Relaxed structures from a DFT study of interstitial Ru in SiC (P63mc)

They can include metastable forms and reference structures, such as a clean host or a free molecule. Learned potentials proposed many of the starting structures, and made any amorphous part.

A periodic cell (C48RuSi48, charge +3, atomic moments summing to 2.2 μB), relaxed in r2SCAN:
97
Lattice="0 0 10.0772 9.2335 5.3309 0 0 10.6619 0" pbc="T T T"
Si 6.153 5.316 0.003
Si 0.009 5.351 0.007
Si 3.1 5.355 0.005
Si 1.558 7.989 -0.001
Si 4.647 7.979 0.006
Si 7.707 8.002 0
Si 6.196 10.655 0.005
Si 4.644 13.334 0.005
Si 7.689 13.318 0.003
Ru 1.224 11.352 1.185
C 1.584 2.695 1.912
C 3.09 5.321 1.888
C 6.157 5.334 1.893
C 1.548 7.947 1.895
C 4.617 7.983 1.892
C 7.665 8.014 1.895
C 3.139 10.675 1.91
C 6.162 10.662 1.887
C 9.231 10.652 1.892
C 4.652 13.338 1.891
C 7.707 13.312 1.893
C 9.147 15.941 2.3
Si 4.619 4.444 2.533
Si 1.544 4.491 2.541
Si 3.099 7.079 2.536
Si 6.144 7.1 2.541
Si 4.671 9.739 2.539
Si 7.689 9.791 2.535
Si 6.166 12.425 2.532
Si 9.229 12.417 2.541
Si 3.176 12.487 2.6
Si 7.589 15.034 2.609
Si 9.111 7.232 2.685
Si 1.594 9.588 2.686
C 1.544 4.446 4.417
C 4.617 4.434 4.418
C 0.005 7.103 4.426
C 3.089 7.097 4.42
C 6.163 7.1 4.427
C 4.631 9.761 4.416
C 7.699 9.774 4.42
C 3.09 12.436 4.45
C 6.158 12.428 4.417
C 9.227 7.129 4.508
C 1.562 9.742 4.507
C 7.667 15.078 4.476
Si 3.09 5.326 5.048
Si 4.624 7.984 5.05
Si 6.167 10.659 5.048
Si 1.557 2.688 5.054
Si 0.002 5.328 5.051
Si 6.136 5.328 5.059
Si 1.554 7.947 5.077
Si 7.668 8.019 5.077
Si 3.116 10.651 5.053
Si 4.639 13.33 5.058
Si 7.691 13.297 5.059
Si 9.218 15.974 5.058
C 1.552 2.683 6.926
C 0.009 5.329 6.932
C 3.087 5.329 6.931
C 6.143 5.323 6.929
C 1.557 7.971 6.94
C 4.628 7.99 6.932
C 7.69 8.01 6.94
C 3.109 10.649 6.925
C 6.168 10.656 6.931
C 4.634 13.327 6.935
C 7.69 13.306 6.929
C 9.228 15.98 6.948
Si 1.574 11.56 7.44
Si 0 3.563 7.545
Si 3.107 3.563 7.545
Si 7.652 6.239 7.507
Si 0.005 8.824 7.506
Si 3.095 8.864 7.544
Si 4.649 11.555 7.544
Si 1.551 6.2 7.57
Si 4.619 6.218 7.565
Si 6.154 8.889 7.57
Si 7.704 11.538 7.565
Si 6.168 14.212 7.562
C 1.646 11.604 9.298
C 0 3.573 9.444
C 3.127 3.585 9.443
C 7.657 6.239 9.405
C 0.006 8.828 9.405
C 3.103 8.859 9.443
C 4.677 11.563 9.443
C 1.556 6.217 9.464
C 4.636 6.219 9.459
C 6.171 8.886 9.464
C 7.713 11.552 9.459
C 6.173 14.216 9.457
Si 9.181 15.953 9.581
Si 1.569 2.806 9.988
Si 3.224 10.602 9.984

A periodic cell (C48RuSi48), relaxed in r2SCAN:
97
Lattice="0 0 10.0772 9.2335 5.3309 0 0 10.6619 0" pbc="T T T"
Si 3.077 5.321 0.011
Si 6.161 5.333 0.003
Si 1.534 7.972 0.008
Si 4.612 7.982 0.019
Si 7.674 8.003 0.006
Si 6.147 10.664 0.011
Si 9.221 10.662 0.018
Si 7.698 13.328 0.003
C 1.533 2.691 1.833
C 3.098 10.647 1.841
C 4.686 13.365 1.802
C 9.201 15.972 1.849
C 3.077 5.324 1.899
C 6.16 5.339 1.887
C 1.538 7.979 1.879
C 4.614 7.986 1.901
C 7.68 8.003 1.877
C 6.15 10.661 1.899
C 9.225 10.663 1.901
C 7.703 13.324 1.889
Si 3.147 1.827 2.362
Si 1.53 4.438 2.516
Si 4.628 4.448 2.511
Si 7.686 4.437 2.507
Si 0 7.105 2.525
Si 3.072 7.1 2.525
Si 6.156 7.109 2.524
Si 9.218 7.094 2.486
Si 1.521 9.765 2.488
Si 4.608 9.765 2.517
Si 7.687 9.771 2.524
Si 6.163 12.443 2.509
C 3.39 2.038 4.19
Ru 1.841 11.713 4.193
C 1.508 4.509 4.425
C 4.644 4.497 4.413
C 3.071 7.09 4.422
C 6.147 7.105 4.418
C 9.081 7.126 4.395
C 1.478 9.621 4.402
C 4.657 9.707 4.424
C 7.679 9.776 4.421
C 6.19 12.433 4.411
C 9.219 12.428 4.418
C 7.673 15.09 4.41
Si 3.084 5.329 5.043
Si 6.166 5.356 5.04
Si 4.618 7.948 5.047
Si 6.153 10.664 5.044
Si 9.193 10.684 5.047
Si 7.711 13.319 5.039
Si 4.739 2.753 5.068
Si 1.524 7.931 5.064
Si 7.639 8.013 5.06
Si 9.16 15.942 5.102
Si 1.324 2.871 5.216
Si 3.136 10.34 5.22
C 4.629 2.672 6.939
C 3.075 5.327 6.929
C 6.156 5.334 6.924
C 1.533 7.97 6.947
C 4.61 7.978 6.936
C 7.673 8.001 6.943
C 6.151 10.659 6.929
C 9.216 10.662 6.936
C 7.695 13.322 6.923
C 1.507 2.704 7.026
C 3.095 10.608 7.028
C 9.216 15.98 6.955
Si 3.087 3.565 7.572
Si 1.53 6.198 7.574
Si 4.616 6.208 7.568
Si 7.679 6.227 7.573
Si 3.075 8.831 7.611
Si 6.136 8.884 7.573
Si 9.188 8.905 7.607
Si 1.535 11.545 7.552
Si 4.63 11.55 7.568
Si 7.685 11.552 7.568
Si 6.175 14.225 7.559
Si 9.232 14.194 7.572
C 3.088 3.554 9.449
C 6.184 3.57 9.431
C 1.532 11.545 9.445
C 4.623 11.556 9.447
C 1.534 6.197 9.461
C 4.617 6.21 9.46
C 7.688 6.23 9.452
C 3.073 8.848 9.476
C 0.006 8.87 9.453
C 6.136 8.889 9.46
C 9.202 8.897 9.47
C 7.688 11.552 9.46
Si 1.524 2.675 10.047
Si 3.08 10.643 10.05
Si 4.65 13.344 10.033
Si 9.22 15.983 10.06

A periodic cell (C92RuSi92, charge +2), relaxed in r2SCAN:
185
Lattice="1.5389 7.9964 10.0772 10.7724 7.9964 0 -9.2335 10.6619 0" pbc="T T T"
Si -0.003 5.334 0
Si 3.079 5.333 0.001
Si -1.544 7.991 0.004
Si 1.535 7.99 0.008
Si 4.616 7.991 0.003
Si -3.077 10.657 0.002
Si -0.005 10.652 0.006
Si 3.072 10.652 0.005
C 9.118 10.728 1.835
C -4.503 13.393 1.836
C 3.077 15.859 1.837
C 1.538 2.679 1.894
C -0.004 5.331 1.892
C 3.08 5.33 1.893
C -4.624 7.996 1.89
C -1.545 7.993 1.891
C 1.536 7.991 1.895
C 4.616 7.994 1.891
C 7.696 8.001 1.89
C -6.145 10.654 1.894
C -3.078 10.66 1.893
C -0.004 10.652 1.892
C 3.069 10.652 1.891
C 6.131 10.659 1.885
C -1.514 13.329 1.886
C 1.537 13.3 1.886
C 4.618 13.301 1.886
C 7.674 13.341 1.883
C -3.059 16.01 1.884
C 0.006 15.992 1.891
C 1.525 18.65 1.893
Si 10.555 9.898 2.445
Si -5.94 12.562 2.446
Si 3.077 17.519 2.448
Si -1.566 4.49 2.519
Si 1.538 4.467 2.541
Si -3.083 7.112 2.521
Si -0.004 7.111 2.523
Si 3.077 7.111 2.523
Si 6.156 7.116 2.522
Si -4.598 9.76 2.542
Si -1.537 9.765 2.522
Si 1.534 9.766 2.525
Si 4.602 9.768 2.524
Si 7.64 9.771 2.521
Si -3.023 12.434 2.52
Si 0.006 12.422 2.523
Si 3.077 12.422 2.526
Si 6.151 12.429 2.523
Si -1.533 15.105 2.522
Si 1.511 15.053 2.523
Si 4.643 15.054 2.523
Si -4.59 15.152 2.519
Si -0.021 17.758 2.543
Ru 3.076 19.545 3.207
C 1.538 4.459 4.424
C -0.001 7.11 4.415
C 3.077 7.109 4.416
C -4.604 9.762 4.425
C -1.537 9.77 4.415
C 1.537 9.77 4.418
C 4.613 9.771 4.418
C 7.686 9.773 4.412
C -3.072 12.437 4.409
C 0 12.433 4.417
C 3.076 12.432 4.42
C 6.154 12.436 4.417
C 9.229 12.443 4.41
C -6.129 12.453 4.442
C -4.613 15.109 4.41
C -1.541 15.102 4.414
C 1.535 15.095 4.414
C 4.618 15.095 4.414
C 7.695 15.103 4.414
C 3.076 17.736 4.445
C -3.082 17.771 4.415
C -0.017 17.759 4.426
C 1.51 20.449 4.442
Si -0.009 5.343 5.044
Si -1.54 7.995 5.041
Si 1.538 7.997 5.041
Si 4.613 7.997 5.041
Si -3.065 10.659 5.043
Si 0.001 10.657 5.041
Si 3.074 10.656 5.042
Si 6.145 10.662 5.042
Si 9.201 10.679 5.045
Si -4.584 13.344 5.043
Si -1.532 13.328 5.04
Si 1.538 13.315 5.044
Si 4.614 13.316 5.044
Si 7.687 13.331 5.04
Si -6.148 16.004 5.044
Si -3.073 15.997 5.042
Si -0.007 15.978 5.048
Si 6.161 15.978 5.048
Si -1.555 18.659 5.047
Si 3.076 15.953 5.051
Si 1.48 18.624 5.103
Si 4.671 18.624 5.102
Si 3.075 21.387 5.099
C 1.539 7.997 6.93
C -3.081 10.659 6.925
C -0.002 10.662 6.93
C 3.077 10.662 6.931
C 6.157 10.661 6.93
C -4.616 13.323 6.921
C -1.542 13.327 6.924
C 1.538 13.325 6.93
C 4.617 13.325 6.93
C 7.697 13.33 6.924
C 10.772 13.328 6.928
C -6.154 15.992 6.93
C -3.079 15.993 6.927
C -0.003 15.987 6.932
C 3.075 15.988 6.93
C 6.155 15.988 6.931
C 9.233 15.993 6.927
C -4.618 18.659 6.93
C -1.541 18.657 6.931
C 0.003 21.322 6.924
C 1.532 18.651 6.956
C 4.616 18.651 6.955
C 3.076 21.322 6.95
Si -1.546 11.552 7.548
Si 7.697 11.557 7.548
Si -0.002 8.884 7.553
Si 3.077 8.886 7.552
Si 1.537 11.55 7.555
Si 4.616 11.55 7.554
Si -3.076 14.218 7.556
Si -0.003 14.209 7.56
Si 3.077 14.206 7.562
Si 6.157 14.211 7.56
Si 9.233 14.219 7.558
Si -7.696 16.883 7.554
Si -4.614 16.884 7.555
Si -1.541 16.879 7.562
Si 1.533 16.865 7.573
Si 4.618 16.865 7.573
Si 7.695 16.878 7.559
Si -3.079 19.546 7.556
Si -0.012 19.549 7.571
Si 3.074 19.541 7.575
Si 6.162 19.545 7.566
Si 1.533 22.22 7.567
Si 4.624 22.211 7.557
C -1.56 11.558 9.435
C -3.086 14.216 9.45
C -1.519 22.222 9.436
C 4.617 22.191 9.44
C 3.078 8.887 9.454
C 1.536 11.551 9.455
C 4.62 11.55 9.454
C -0.004 14.212 9.454
C 3.077 14.211 9.456
C 6.157 14.212 9.454
C 9.24 14.22 9.452
C -4.619 16.881 9.454
C -1.542 16.879 9.456
C 1.536 16.872 9.46
C 4.613 16.871 9.46
C 7.693 16.878 9.454
C 10.772 16.885 9.453
C -3.077 19.548 9.455
C -0.003 19.546 9.46
C 3.072 19.536 9.459
C 6.149 19.539 9.454
C 1.543 22.213 9.456
C 3.08 24.877 9.453
Si -0.027 10.678 10.026
Si -3.051 21.338 10.027
Si 4.617 23.96 10.029
Si 1.544 8.001 10.056
Si 3.078 10.659 10.057
Si -1.548 13.332 10.071
Si 7.703 13.335 10.071
Si -3.079 15.99 10.076
Si 9.232 15.994 10.075
Si -4.622 18.662 10.057
Si 7.685 18.654 10.073
Si 0.008 21.323 10.076
Si 3.076 21.311 10.075
Si 6.157 21.312 10.075
Si 1.539 23.989 10.076

A periodic cell (C92RuSi92), relaxed in r2SCAN:
185
Lattice="1.5389 7.9964 10.0772 10.7724 7.9964 0 -9.2335 10.6619 0" pbc="T T T"
Ru -8 11.378 1.49
C 1.154 18.425 1.571
C 1.609 2.808 1.882
C -0.003 5.348 1.886
C 3.097 5.367 1.884
C -4.608 7.993 1.887
C -1.539 8.004 1.88
C 1.536 8.005 1.88
C 4.607 8.013 1.878
C 7.639 8.009 1.881
C -6.003 10.651 1.884
C -3.041 10.66 1.883
C 0.014 10.665 1.879
C 3.084 10.668 1.878
C 6.159 10.665 1.882
C 9.203 10.704 1.895
C -4.591 13.342 1.887
C -1.539 13.312 1.882
C 1.545 13.324 1.881
C 4.63 13.313 1.882
C 7.687 13.344 1.88
C -0.018 15.934 1.884
C 3.098 15.945 1.898
C -3.073 15.998 1.884
Si -1.558 4.477 2.517
Si 1.561 4.503 2.524
Si -3.076 7.112 2.511
Si -0.004 7.121 2.507
Si 3.08 7.131 2.508
Si 6.127 7.114 2.513
Si -4.556 9.766 2.528
Si -1.518 9.777 2.512
Si 1.548 9.78 2.506
Si 4.62 9.783 2.511
Si 7.686 9.779 2.527
Si -3.064 12.431 2.518
Si 0.007 12.439 2.51
Si 3.083 12.44 2.511
Si 6.162 12.436 2.515
Si -4.609 15.119 2.514
Si -1.55 15.076 2.516
Si 1.54 15.092 2.528
Si 4.638 15.074 2.521
Si -0.134 17.689 2.532
Si -6.09 12.478 2.583
Si 10.746 10.031 2.68
Si 3.279 17.621 2.68
C 1.543 4.463 4.415
C -0.008 7.11 4.394
C 3.079 7.115 4.398
C -4.599 9.771 4.422
C -1.533 9.775 4.404
C 1.54 9.778 4.395
C 4.617 9.777 4.402
C 7.693 9.775 4.42
C -6.149 12.445 4.446
C -3.075 12.439 4.414
C 0 12.444 4.402
C 3.079 12.447 4.402
C 6.158 12.439 4.41
C 9.223 12.447 4.41
C -4.611 15.105 4.405
C -1.54 15.101 4.411
C 1.541 15.103 4.422
C 4.623 15.098 4.418
C 7.69 15.106 4.403
C -3.077 17.767 4.404
C -0.014 17.761 4.414
C 3.101 17.73 4.503
C 1.515 20.478 4.501
Si -0.008 5.336 5.024
Si -1.545 7.996 5.018
Si 1.531 7.997 5.007
Si 4.62 7.997 5.018
Si -3.066 10.663 5.039
Si 0.003 10.669 5.016
Si 3.077 10.67 5.016
Si 6.152 10.664 5.03
Si -4.604 13.335 5.05
Si -1.537 13.327 5.036
Si 1.539 13.325 5.033
Si 4.62 13.323 5.036
Si 7.689 13.335 5.036
Si -6.145 16.001 5.023
Si -3.075 15.993 5.034
Si -0.002 15.988 5.044
Si 6.16 15.992 5.04
Si -1.544 18.658 5.04
Si 1.535 18.658 5.026
Si 9.204 10.685 5.079
Si 3.084 15.959 5.082
Si 4.638 18.657 5.065
Si 3.086 21.349 5.064
C 1.521 7.987 6.881
C -3.072 10.666 6.925
C -0.002 10.675 6.893
C 3.075 10.672 6.894
C 6.154 10.666 6.915
C -4.609 13.332 6.932
C -1.535 13.33 6.924
C 1.539 13.328 6.921
C 4.617 13.328 6.923
C 7.689 13.33 6.925
C 10.758 13.32 6.902
C -6.142 15.988 6.899
C -3.074 15.994 6.921
C 0 15.992 6.928
C 6.153 15.994 6.925
C 9.217 15.989 6.897
C -4.609 18.656 6.896
C -1.54 18.659 6.924
C 1.538 18.658 6.92
C 4.627 18.662 6.941
C -0.015 21.332 6.949
C 3.084 21.333 6.939
C 3.079 15.979 6.953
Si -0.027 8.899 7.493
Si 3.071 8.882 7.482
Si 1.535 11.55 7.537
Si 4.618 11.55 7.541
Si 9.231 14.219 7.547
Si -7.695 16.853 7.495
Si -4.615 16.882 7.539
Si 7.691 16.885 7.549
Si -3.078 19.553 7.541
Si -1.535 11.554 7.553
Si 7.684 11.557 7.566
Si -3.071 14.219 7.557
Si 0.002 14.216 7.556
Si 3.078 14.205 7.567
Si 6.154 14.219 7.556
Si -1.539 16.883 7.554
Si 1.538 16.882 7.558
Si 4.618 16.881 7.563
Si -0.001 19.547 7.556
Si 3.079 19.55 7.555
Si 6.165 19.552 7.563
Si 1.535 22.214 7.559
Si 4.625 22.218 7.562
C 3.085 8.889 9.311
C -1.532 11.555 9.449
C 1.531 11.562 9.434
C 4.634 11.563 9.433
C -3.071 14.218 9.449
C 0.002 14.222 9.449
C 6.158 14.223 9.448
C 9.235 14.219 9.446
C -4.609 16.871 9.435
C -1.539 16.884 9.447
C 1.539 16.884 9.449
C 7.683 16.886 9.442
C 10.707 16.913 9.356
C 0.004 19.544 9.446
C 3.082 19.548 9.447
C -3.058 19.56 9.434
C 1.534 22.202 9.448
C 3.073 24.805 9.357
C 3.079 14.214 9.456
C 4.614 16.884 9.45
C 6.162 19.551 9.451
C -1.54 22.217 9.456
C 4.625 22.216 9.455
Si 1.415 7.926 9.852
Si 3.083 10.705 10.01
Si -4.577 18.645 10.011
Si 0.008 10.658 10.066
Si -1.535 13.331 10.071
Si 1.537 13.333 10.076
Si 4.624 13.337 10.076
Si 7.695 13.332 10.074
Si -3.072 15.992 10.075
Si 0 15.997 10.071
Si 3.077 15.995 10.073
Si 6.152 16 10.07
Si 9.22 15.999 10.061
Si -1.529 18.659 10.074
Si 1.544 18.661 10.071
Si 4.621 18.662 10.07
Si 7.701 18.661 10.071
Si -3.076 21.328 10.075
Si -0.002 21.319 10.071
Si 3.082 21.326 10.07
Si 6.163 21.326 10.073
Si 1.536 23.977 10.064
Si 4.618 24 10.069

A periodic cell (C92RuSi92, charge -2), relaxed in r2SCAN:
185
Lattice="1.5389 7.9964 10.0772 10.7724 7.9964 0 -9.2335 10.6619 0" pbc="T T T"
Si -0.002 5.34 0.001
Si 3.08 5.343 0.002
Si -4.609 7.99 0.004
Si 7.684 7.995 0.001
Si -3.07 10.663 0.004
Si -4.633 13.321 0
Si -0.009 15.984 0.003
Ru -7.706 11.548 1.271
C -0.014 5.375 1.885
C 3.089 5.379 1.886
C -4.587 7.965 1.89
C -1.542 8.01 1.881
C 1.535 8.01 1.877
C 4.609 8.017 1.875
C 7.65 7.989 1.885
C -3.037 10.652 1.89
C 0.016 10.664 1.875
C 3.083 10.671 1.871
C 6.156 10.667 1.878
C 9.203 10.679 1.881
C -4.584 13.347 1.883
C -1.542 13.31 1.883
C 1.536 13.323 1.877
C 4.627 13.326 1.878
C 7.703 13.322 1.883
C -3.085 15.993 1.885
C -0.035 15.955 1.889
C 3.077 15.953 1.881
C 1.551 2.872 1.962
C -5.979 10.567 1.962
C 1.358 18.549 1.967
Si -1.531 4.448 2.514
Si 1.538 4.514 2.536
Si -3.066 7.093 2.514
Si -0.011 7.129 2.507
Si 3.081 7.134 2.506
Si 6.134 7.109 2.505
Si -4.56 9.739 2.538
Si -1.518 9.781 2.513
Si 1.548 9.783 2.502
Si 4.621 9.786 2.501
Si 7.689 9.765 2.51
Si -3.075 12.425 2.515
Si 0.002 12.438 2.506
Si 3.082 12.449 2.498
Si 6.162 12.44 2.507
Si -4.626 15.116 2.513
Si -1.555 15.081 2.512
Si 1.526 15.102 2.509
Si 4.629 15.103 2.511
Si -0.065 17.731 2.536
Si 10.704 9.808 2.576
Si -6.09 12.479 2.574
Si 3.074 17.691 2.574
C 1.536 4.484 4.433
C -0.009 7.115 4.395
C 3.077 7.121 4.396
C -4.582 9.754 4.436
C -1.529 9.774 4.409
C 1.543 9.782 4.391
C 4.62 9.781 4.391
C 7.693 9.768 4.409
C -6.147 12.445 4.449
C -3.078 12.433 4.416
C 0.002 12.441 4.402
C 6.158 12.442 4.403
C 9.235 12.439 4.412
C 3.08 12.455 4.386
C -4.622 15.107 4.411
C -1.548 15.093 4.409
C 1.533 15.107 4.408
C 4.62 15.108 4.409
C 7.701 15.098 4.41
C -0.037 17.746 4.433
C -3.082 17.763 4.394
C 3.077 17.756 4.449
C 1.527 20.44 4.45
Si -0.004 5.343 5.039
Si -1.539 7.997 5.032
Si 1.53 8 5.009
Si 4.623 7.997 5.008
Si -3.068 10.657 5.044
Si 0.006 10.664 5.024
Si 3.082 10.68 5.005
Si 6.157 10.663 5.024
Si 9.227 10.663 5.048
Si -4.614 13.331 5.047
Si -1.54 13.322 5.034
Si 1.54 13.333 5.026
Si 4.619 13.334 5.027
Si 7.698 13.326 5.035
Si -6.157 16.008 5.035
Si -3.082 15.99 5.031
Si -0.012 15.985 5.043
Si 3.076 15.988 5.046
Si 6.164 15.987 5.042
Si 1.522 18.648 5.024
Si 4.63 18.65 5.024
Si -1.55 18.651 5.038
Si 3.076 21.343 5.025
C 1.525 7.99 6.874
C -3.069 10.666 6.931
C 0.002 10.664 6.908
C 3.079 10.681 6.87
C 6.156 10.666 6.909
C -4.61 13.333 6.932
C -1.534 13.327 6.923
C 1.54 13.331 6.913
C 4.617 13.333 6.913
C 7.692 13.328 6.925
C 10.763 13.33 6.924
C -6.151 15.996 6.918
C -3.074 15.991 6.918
C -0.003 15.989 6.931
C 3.077 15.989 6.931
C 6.156 15.991 6.929
C 9.229 15.994 6.917
C -4.604 18.653 6.873
C -1.543 18.661 6.923
C 1.536 18.658 6.923
C 4.623 18.659 6.922
C -0.008 21.326 6.932
C 3.077 21.33 6.923
Si 0.002 8.886 7.537
Si 3.078 8.888 7.478
Si 1.542 11.551 7.536
Si 4.616 11.552 7.536
Si -7.695 16.883 7.54
Si -4.616 16.886 7.541
Si 3.079 19.549 7.545
Si -3.083 19.551 7.541
Si -1.53 11.551 7.557
Si 7.689 11.551 7.559
Si -3.072 14.217 7.557
Si 0.003 14.216 7.555
Si 3.078 14.214 7.554
Si 6.153 14.217 7.556
Si 9.231 14.218 7.557
Si -1.542 16.885 7.555
Si 1.537 16.884 7.553
Si 4.616 16.884 7.551
Si 7.695 16.883 7.554
Si -0.002 19.545 7.553
Si 6.159 19.549 7.553
Si 1.536 22.213 7.555
Si 4.616 22.217 7.556
C 3.089 8.888 9.231
C -1.528 11.549 9.448
C 1.521 11.578 9.423
C 4.638 11.581 9.424
C -3.067 14.211 9.448
C -0.001 14.224 9.448
C 3.077 14.222 9.448
C 6.157 14.227 9.448
C -4.601 16.852 9.428
C -1.538 16.884 9.449
C 1.538 16.886 9.446
C 4.615 16.887 9.444
C 7.689 16.887 9.445
C 10.739 16.883 9.423
C 0.006 19.544 9.446
C -3.045 19.554 9.428
C 3.084 19.551 9.442
C 6.163 19.552 9.445
C 1.53 22.206 9.447
C 4.618 22.217 9.448
C 3.062 24.846 9.426
C 9.226 14.214 9.451
C -1.544 22.212 9.45
Si 3.081 10.735 10.02
Si 12.247 15.955 10.021
Si -4.555 18.625 10.022
Si 0.02 10.65 10.075
Si -1.531 13.323 10.073
Si 7.688 13.326 10.076
Si -0.002 15.999 10.072
Si 3.077 15.998 10.068
Si 6.154 16.002 10.067
Si 1.545 18.664 10.066
Si 4.622 18.665 10.063
Si 7.702 18.663 10.07
Si -0.006 21.319 10.072
Si 3.078 21.33 10.067
Si 6.159 21.33 10.069
Si 4.617 24.008 10.075

A periodic cell (C92RuSi92, charge -1, atomic moments summing to 0.6 μB), relaxed in r2SCAN:
185
Lattice="1.5389 7.9964 10.0772 10.7724 7.9964 0 -9.2335 10.6619 0" pbc="T T T"
Si -1.52 2.653 0.005
Si -0.005 5.344 0.001
Si 3.08 5.344 0.002
Si 6.15 5.332 0
Si -4.611 7.986 0
Si 7.682 7.993 0
Si -3.07 10.661 -0.001
Si -4.627 13.325 -0.001
Ru -7.875 11.568 1.39
C 1.416 18.275 1.806
C 1.612 2.906 1.923
C -0.016 5.379 1.888
C 3.097 5.392 1.886
C -4.601 7.977 1.887
C -1.544 8.013 1.881
C 1.536 8.013 1.88
C 4.617 8.02 1.879
C 7.667 7.997 1.888
C -6.017 10.58 1.885
C -3.051 10.655 1.886
C 0.009 10.662 1.879
C 3.082 10.668 1.876
C 6.161 10.664 1.883
C 9.191 10.712 1.896
C -4.597 13.34 1.886
C -1.548 13.305 1.883
C 1.536 13.313 1.878
C 4.629 13.311 1.881
C 7.689 13.342 1.882
C -0.039 15.927 1.885
C 3.096 15.92 1.878
C -3.082 15.995 1.886
Si -1.553 4.481 2.52
Si 1.551 4.55 2.54
Si -3.074 7.109 2.514
Si -0.011 7.137 2.51
Si 3.087 7.144 2.51
Si 6.141 7.113 2.51
Si -4.577 9.75 2.527
Si -1.527 9.781 2.515
Si 1.545 9.783 2.508
Si 4.622 9.787 2.509
Si 7.691 9.772 2.525
Si -3.078 12.426 2.516
Si -0.001 12.434 2.511
Si 3.081 12.441 2.507
Si 6.162 12.436 2.513
Si -4.623 15.119 2.514
Si -1.56 15.071 2.514
Si 1.529 15.087 2.51
Si 4.635 15.08 2.513
Si -0.074 17.698 2.529
Si 10.756 10.046 2.628
Si -6.105 12.48 2.583
Si 3.089 17.646 2.588
C 1.538 4.486 4.431
C -0.009 7.119 4.401
C 3.077 7.123 4.401
C -4.601 9.765 4.423
C -1.536 9.777 4.41
C 1.539 9.782 4.399
C 4.617 9.782 4.401
C 7.692 9.775 4.419
C -6.15 12.447 4.449
C -3.081 12.437 4.414
C -0.002 12.44 4.406
C 3.077 12.45 4.398
C 6.157 12.444 4.409
C 9.226 12.452 4.415
C -4.619 15.108 4.409
C -1.547 15.096 4.41
C 1.533 15.104 4.409
C 4.618 15.105 4.412
C 7.694 15.108 4.41
C -3.081 17.767 4.401
C -0.027 17.758 4.421
C 3.076 17.751 4.448
C 1.517 20.474 4.468
Si -0.009 5.346 5.038
Si -1.543 8.001 5.031
Si 1.531 8.002 5.017
Si 4.62 8 5.017
Si -3.075 10.661 5.04
Si 0.001 10.664 5.028
Si 3.077 10.674 5.017
Si 6.153 10.668 5.03
Si -4.611 13.334 5.049
Si -1.541 13.324 5.036
Si 1.536 13.33 5.029
Si 4.616 13.331 5.032
Si 7.69 13.336 5.039
Si -6.151 16.009 5.033
Si -3.079 15.992 5.032
Si -0.009 15.988 5.038
Si 6.157 15.993 5.039
Si -1.548 18.656 5.038
Si 1.524 18.661 5.014
Si 4.622 18.653 5.035
Si 3.08 21.353 5.046
Si 9.211 10.682 5.066
Si 3.074 15.98 5.052
C 1.527 7.989 6.89
C -3.074 10.664 6.927
C -0.002 10.663 6.912
C 3.075 10.673 6.891
C 6.153 10.667 6.914
C -4.611 13.33 6.931
C -1.536 13.325 6.924
C 1.537 13.33 6.916
C 4.615 13.331 6.919
C 7.688 13.331 6.928
C 10.758 13.326 6.918
C -6.147 15.991 6.911
C -3.074 15.991 6.919
C -0.003 15.991 6.926
C 3.076 15.987 6.934
C 6.153 15.993 6.926
C 9.225 15.992 6.915
C -4.606 18.654 6.889
C -1.543 18.66 6.922
C 1.535 18.662 6.914
C 4.62 18.658 6.925
C -0.015 21.331 6.943
C 3.078 21.332 6.931
Si -0.008 8.885 7.535
Si 3.079 8.883 7.495
Si 1.535 11.553 7.538
Si 4.615 11.552 7.542
Si -7.695 16.866 7.524
Si -4.615 16.881 7.541
Si 3.077 19.548 7.546
Si -3.08 19.552 7.543
Si -1.535 11.55 7.559
Si 7.684 11.555 7.565
Si -3.073 14.216 7.556
Si 0.001 14.216 7.554
Si 3.075 14.213 7.557
Si 6.151 14.219 7.556
Si 9.229 14.218 7.557
Si -1.541 16.884 7.553
Si 1.536 16.884 7.55
Si 4.615 16.882 7.554
Si 7.692 16.883 7.554
Si -0.003 19.546 7.553
Si 6.158 19.547 7.556
Si 1.533 22.213 7.557
Si 4.62 22.214 7.556
C 3.117 8.857 9.291
C 1.52 11.575 9.428
C 4.63 11.57 9.432
C -3.071 14.209 9.447
C -0.002 14.224 9.447
C 6.156 14.225 9.448
C -4.607 16.851 9.43
C -1.54 16.882 9.447
C 1.538 16.884 9.444
C 4.614 16.884 9.446
C 7.689 16.884 9.447
C 10.735 16.882 9.421
C 0.005 19.542 9.445
C 3.08 19.543 9.442
C 6.162 19.545 9.447
C -3.051 19.556 9.432
C 1.53 22.197 9.447
C 4.62 22.202 9.447
C 3.069 24.817 9.394
C -1.528 11.546 9.452
C 3.076 14.22 9.45
C 9.229 14.213 9.451
C -1.545 22.214 9.456
Si 3.067 10.731 10.023
Si 12.225 15.923 9.981
Si -4.558 18.623 10.017
Si -1.534 13.325 10.072
Si -0.003 15.999 10.071
Si 3.076 15.998 10.071
Si 6.154 16.001 10.071
Si 1.542 18.66 10.069
Si 4.621 18.66 10.067
Si 7.702 18.659 10.073
Si -0.008 21.316 10.073
Si 3.077 21.319 10.068
Si 6.161 21.32 10.071
Si 1.53 23.969 10.074
Si 4.618 23.982 10.067
